Relaxed structures: I4/m Ti4O5(100) on P-3m1 BaMg2P2(10-11)

4 cells of Ti4O5(100) on 3 of BaMg2P2(10-11), with [01-2] along [1-10-1]; the film is strained by +2.1% and −1.0% in the plane and −0.4% along its normal. The learned potential PET-MAD placed the film on the substrate, for up to three pairs of terminations. DFT then relaxed up to 6 Å on each side of the interface, with the rest of the substrate held and the rest of the film rigid, and the same atoms of each slab alone.

The interface (21 Ba, 42 Mg, 80 O, 42 P and 64 Ti atoms), relaxed in r2SCAN+rVV10:
249
Lattice="-6.525 -8.4632 0 6.525 -8.4632 0 0 0 50.4" pbc="T T F"
Mg 0.001 -13.741 7.401
Mg -2.174 -5.278 7.401
Mg 2.175 -5.278 7.401
P -2.173 -12.518 7.795
P 2.177 -12.518 7.795
P 0.002 -4.054 7.795
Ba -4.348 -10.03 7.904
Ba 0.002 -10.03 7.904
Ba 4.353 -10.03 7.904
P 0 -16.107 8.245
P -2.175 -7.644 8.245
P 2.175 -7.643 8.245
Mg -4.349 -6.472 9.069
Mg 0.001 -6.472 9.069
Mg 4.351 -6.472 9.069
Mg -2.175 -12.075 10.382
Mg 2.175 -12.075 10.382
Mg 0 -3.612 10.382
P -4.351 -10.827 11.136
P 0 -10.827 11.136
P 4.349 -10.827 11.136
Ba 0 -16.855 11.388
Ba -2.175 -8.392 11.388
Ba 2.175 -8.392 11.388
P -4.351 -5.937 11.601
P -0.001 -5.937 11.601
P 4.349 -5.937 11.601
Mg 0 -13.168 12.346
Mg -2.175 -4.705 12.346
Mg 2.175 -4.705 12.346
Mg -4.35 -10.387 13.768
Mg 0 -10.387 13.768
Mg 4.35 -10.387 13.768
P -2.175 -9.149 14.554
P 2.175 -9.149 14.554
P 0 -0.685 14.554
Ba -4.35 -6.708 14.743
Ba 0 -6.708 14.743
Ba 4.35 -6.708 14.743
P 0 -12.73 14.932
P -2.175 -4.267 14.932
P 2.175 -4.267 14.932
Mg -2.175 -11.491 15.719
Mg 2.175 -11.491 15.719
Mg 0 -3.028 15.719
Mg -2.175 -8.71 17.141
Mg 2.175 -8.71 17.141
Mg 0 -0.247 17.141
P -4.35 -7.472 17.928
P 0 -7.472 17.928
P 4.35 -7.472 17.928
Ba 0 -13.494 18.117
Ba -2.175 -5.031 18.117
Ba 2.175 -5.031 18.117
P -2.175 -11.053 18.306
P 2.175 -11.053 18.306
P 0 -2.59 18.306
Mg -4.35 -9.815 19.092
Mg 0 -9.815 19.092
Mg 4.35 -9.815 19.092
Mg -4.35 -7.033 20.515
Mg 0 -7.033 20.515
Mg 4.35 -7.033 20.515
P 0 -14.258 21.301
P -2.175 -5.795 21.301
P 2.175 -5.795 21.301
Ba -2.175 -11.817 21.49
Ba 2.175 -11.817 21.49
Ba 0 -3.354 21.49
P -4.35 -9.376 21.679
P 0 -9.376 21.679
P 4.35 -9.376 21.679
Mg 0 -16.601 22.466
Mg -2.175 -8.138 22.466
Mg 2.175 -8.138 22.466
Mg 0 -13.82 23.888
Mg -2.175 -5.356 23.888
Mg 2.175 -5.356 23.888
P -0.015 -4.102 24.591
P -2.176 -12.654 24.694
P 2.186 -12.523 24.674
Ba -4.328 -10.129 24.789
Ba -0.025 -10.163 24.891
Ba 4.35 -10.091 24.911
P -2.189 -7.698 25.02
P 0.01 -16.146 25.125
P 2.175 -7.724 25.097
Mg -0.009 -6.486 25.728
Mg -4.326 -6.405 25.835
Mg 4.328 -6.501 25.912
Mg 0.037 -3.579 27.079
Mg -2.189 -12.188 27.289
Mg 2.152 -12.053 27.28
P -4.286 -10.837 27.814
P -0.146 -10.917 28.036
Ba -2.177 -8.493 28.163
P -0.009 -6.001 28.206
P 4.458 -10.832 28.272
Ba -6.341 -8.498 28.391
P -4.197 -5.898 28.357
Ba 2.037 -8.393 28.489
P 4.259 -6.017 28.759
Mg -2.041 -4.801 28.815
Mg 1.805 -4.426 29.208
Mg 0.288 -13.216 29.357
O 0.856 -3.096 30.535
O 0.779 -15.529 30.589
O 0.99 -11.606 30.605
O 0.992 -7.305 30.622
O -1.124 -9.097 30.844
O -1.241 -4.885 30.829
O 5.495 -9.136 30.898
Ti -1.068 -2.723 30.908
Ti -1.11 -15.43 31.037
O -0.882 -13.346 31.046
Ti -0.881 -11.1 30.955
Ti -0.866 -6.88 30.971
O -2.856 -11.395 31.446
O -2.882 -7.214 31.475
O 3.618 -11.434 31.613
O 3.586 -7.252 31.681
Ti 3.749 -5.149 31.713
Ti -2.848 -9.373 31.819
Ti -2.938 -5.201 31.828
Ti 3.733 -9.398 31.858
Ti -4.804 -7.161 32.126
Ti 1.751 -2.921 32.119
Ti 1.732 -11.373 32.211
Ti 1.746 -7.121 32.237
O -4.87 -9.292 32.362
O 1.684 -9.289 32.434
O 1.676 -5.05 32.383
O 1.624 -13.539 32.467
Ti -0.419 -9.411 32.804
Ti -0.457 -5.144 32.797
Ti -0.441 -0.916 32.868
O -0.244 -15.714 33.02
Ti -0.444 -13.616 32.952
O -0.23 -11.496 33.021
O -0.219 -7.251 32.989
O -0.215 -3.007 32.954
O -2.252 -9.311 33.644
O -2.281 -5.104 33.644
O -2.3 -13.524 33.655
O 4.248 -9.342 33.709
O -4.262 -11.369 34.161
O 2.252 -11.38 34.224
O -4.283 -7.153 34.177
O 2.275 -7.128 34.223
Ti 2.37 -13.471 34.416
Ti -4.141 -9.226 34.379
Ti 2.345 -9.224 34.424
Ti 2.37 -4.982 34.394
O 0.331 -9.393 34.84
O 0.336 -5.16 34.811
O 0.356 -13.638 34.908
O 0.366 -0.946 34.856
Ti 0.36 -7.308 35.047
Ti 0.365 -3.076 35.035
Ti 0.34 -15.782 35.051
Ti 0.332 -11.542 35.057
Ti -1.614 -13.509 35.528
Ti -1.63 -9.287 35.531
Ti 4.946 -9.293 35.545
Ti -1.625 -5.055 35.528
O -1.637 -11.412 35.699
O -1.625 -7.188 35.7
O 4.893 -7.186 35.701
O -1.62 -2.96 35.699
Ti -3.647 -11.652 36.144
Ti 2.878 -11.652 36.144
Ti -3.647 -7.421 36.144
Ti 2.878 -7.421 36.144
O -3.562 -9.499 36.366
O 2.963 -9.499 36.366
O -3.562 -5.268 36.366
O 2.963 -5.268 36.366
O 0.995 -11.491 36.922
O -5.53 -7.26 36.922
O 0.995 -7.26 36.922
O 0.995 -3.028 36.922
O -0.964 -13.491 37.473
O -0.964 -9.259 37.473
O 5.561 -9.259 37.473
O -0.964 -5.028 37.473
Ti -0.894 -15.569 37.696
Ti -0.894 -11.337 37.696
Ti -0.894 -7.106 37.696
Ti -0.894 -2.874 37.696
O -2.944 -11.588 38.159
O 3.581 -11.588 38.159
O -2.944 -7.356 38.159
O 3.581 -7.356 38.159
Ti -2.869 -9.495 38.328
Ti 3.656 -9.495 38.328
Ti -2.869 -5.264 38.328
Ti 3.656 -5.264 38.328
Ti 1.593 -11.452 38.822
Ti -4.932 -7.22 38.822
Ti 1.593 -7.22 38.822
Ti 1.593 -2.989 38.822
O 1.653 -13.595 38.98
O -4.872 -9.363 38.98
O 1.653 -9.363 38.98
O 1.653 -5.131 38.98
Ti -0.39 -13.803 39.459
Ti -0.39 -9.572 39.459
Ti -0.39 -5.34 39.459
Ti -0.39 -1.109 39.459
O -0.311 -15.893 39.627
O -0.311 -11.661 39.627
O -0.311 -7.429 39.627
O -0.311 -3.198 39.627
O -2.317 -13.717 40.225
O -2.317 -9.485 40.225
O 4.208 -9.485 40.225
O -2.317 -5.254 40.225
O 2.235 -11.465 40.807
O -4.29 -7.234 40.807
O 2.235 -7.234 40.807
O 2.235 -3.002 40.807
Ti 2.273 -13.567 41.036
Ti -4.252 -9.335 41.036
Ti 2.273 -9.335 41.036
Ti 2.273 -5.104 41.036
O 0.245 -13.767 41.545
O 0.245 -9.535 41.545
O 0.245 -5.304 41.545
O 0.245 -1.072 41.545
Ti 0.248 -15.892 41.561
Ti 0.248 -11.661 41.561
Ti 0.248 -7.429 41.561
Ti 0.248 -3.197 41.561
Ti -1.751 -13.694 42.033
Ti -1.751 -9.462 42.033
Ti 4.774 -9.462 42.033
Ti -1.751 -5.23 42.033
O -1.582 -11.625 42.361
O -1.582 -7.394 42.361
O 4.943 -7.394 42.361
O -1.582 -3.162 42.361
Ti -3.583 -11.757 42.666
Ti 2.942 -11.757 42.666
Ti -3.583 -7.526 42.666
Ti 2.942 -7.526 42.666
O -3.489 -9.581 43.01
O 3.036 -9.581 43.01
O -3.489 -5.349 43.01
O 3.036 -5.349 43.01

The strained slab of I4/m Ti4O5(100) alone (80 O and 64 Ti atoms), relaxed in r2SCAN+rVV10:
144
Lattice="-6.525 -8.4632 0 6.525 -8.4632 0 0 0 25.6" pbc="T T F"
O 0.816 -15.694 6.601
O 0.815 -11.472 6.611
O 0.836 -7.195 6.59
O 0.822 -2.919 6.592
O -1.102 -13.634 6.885
O 5.385 -9.265 6.905
O -1.132 -5.011 6.927
O -1.127 -9.407 7.078
Ti -0.963 -15.66 7.151
Ti -0.968 -11.624 7.176
Ti -0.954 -7.021 7.166
Ti -0.97 -2.817 7.162
O -2.934 -11.482 7.535
O 3.591 -11.456 7.533
O -2.924 -7.228 7.514
O 3.579 -7.236 7.545
Ti 3.639 -9.392 7.874
Ti -2.926 -9.345 7.868
Ti -2.871 -5.172 7.87
Ti 3.667 -5.131 7.873
Ti 1.721 -11.441 8.161
Ti -4.803 -7.265 8.169
Ti 1.698 -7.223 8.154
Ti 1.703 -2.991 8.15
O 1.621 -13.57 8.434
O -4.942 -9.343 8.427
O 1.611 -9.327 8.439
O 1.625 -5.088 8.436
Ti -0.476 -13.578 8.907
Ti -0.466 -5.234 8.897
Ti -0.474 -0.953 8.91
O -0.29 -15.718 9.001
O -0.29 -11.473 9.043
Ti -0.443 -9.374 8.96
O -0.28 -3.074 9.014
O -0.283 -7.318 9.051
O -2.331 -13.606 9.727
O -2.325 -9.369 9.681
O 4.199 -9.364 9.718
O -2.318 -5.118 9.709
O 2.202 -11.402 10.207
O -4.311 -7.174 10.202
O 2.202 -7.167 10.213
O 2.213 -2.939 10.203
Ti 2.319 -13.479 10.438
Ti -4.205 -9.259 10.436
Ti 2.308 -9.244 10.45
Ti 2.298 -5.015 10.452
O 0.306 -13.672 10.895
O 0.329 -9.446 10.928
O 0.3 -5.202 10.892
O 0.306 -0.981 10.897
Ti 0.329 -15.83 11.095
Ti 0.322 -11.597 11.106
Ti 0.318 -7.363 11.102
Ti 0.332 -3.122 11.095
Ti -1.638 -13.55 11.583
Ti -1.643 -9.332 11.551
Ti 4.88 -9.314 11.582
Ti -1.658 -5.088 11.577
O -1.663 -11.452 11.734
O -1.665 -7.224 11.739
O 4.866 -7.216 11.739
O -1.659 -2.987 11.738
Ti -3.688 -11.689 12.178
Ti 2.837 -11.689 12.178
Ti -3.688 -7.458 12.178
Ti 2.837 -7.458 12.178
O -3.603 -9.536 12.4
O 2.922 -9.536 12.4
O -3.603 -5.304 12.4
O 2.922 -5.304 12.4
O 0.955 -11.528 12.956
O -5.57 -7.297 12.956
O 0.955 -7.296 12.956
O 0.955 -3.065 12.956
O -1.005 -13.527 13.507
O -1.005 -9.296 13.507
O 5.52 -9.296 13.507
O -1.005 -5.064 13.507
Ti -0.934 -15.605 13.73
Ti -0.934 -11.374 13.73
Ti -0.934 -7.142 13.73
Ti -0.934 -2.911 13.73
O -2.984 -11.624 14.193
O 3.541 -11.624 14.193
O -2.984 -7.393 14.193
O 3.541 -7.393 14.193
Ti -2.909 -9.532 14.362
Ti 3.615 -9.532 14.362
Ti -2.91 -5.3 14.362
Ti 3.615 -5.3 14.362
Ti 1.552 -11.489 14.856
Ti -4.973 -7.257 14.856
Ti 1.552 -7.257 14.856
Ti 1.552 -3.026 14.856
O 1.613 -13.631 15.014
O -4.912 -9.4 15.014
O 1.613 -9.4 15.014
O 1.613 -5.168 15.014
Ti -0.43 -13.84 15.493
Ti -0.43 -9.609 15.493
Ti -0.43 -5.377 15.493
Ti -0.43 -1.145 15.493
O -0.352 -15.929 15.662
O -0.352 -11.698 15.662
O -0.352 -7.466 15.662
O -0.352 -3.235 15.662
O -2.358 -13.754 16.259
O -2.358 -9.522 16.259
O 4.167 -9.522 16.259
O -2.358 -5.29 16.259
O 2.195 -11.502 16.841
O -4.33 -7.271 16.841
O 2.195 -7.271 16.841
O 2.195 -3.039 16.841
Ti 2.233 -13.604 17.07
Ti -4.292 -9.372 17.07
Ti 2.233 -9.372 17.07
Ti 2.233 -5.141 17.07
Ti 0.207 -15.929 17.595
O 0.205 -13.804 17.579
Ti 0.207 -11.697 17.595
O 0.205 -9.572 17.579
Ti 0.207 -7.466 17.595
O 0.205 -5.34 17.579
Ti 0.207 -3.234 17.595
O 0.205 -1.109 17.579
Ti -1.791 -13.73 18.067
Ti -1.791 -9.499 18.067
Ti 4.734 -9.499 18.067
Ti -1.791 -5.267 18.067
O -1.623 -11.662 18.395
O -1.623 -7.43 18.395
O 4.902 -7.43 18.395
O -1.623 -3.199 18.395
Ti -3.624 -11.794 18.701
Ti 2.901 -11.794 18.701
Ti -3.624 -7.562 18.701
Ti 2.901 -7.562 18.701
O -3.529 -9.618 19.044
O 2.996 -9.618 19.044
O -3.529 -5.386 19.044
O 2.996 -5.386 19.044
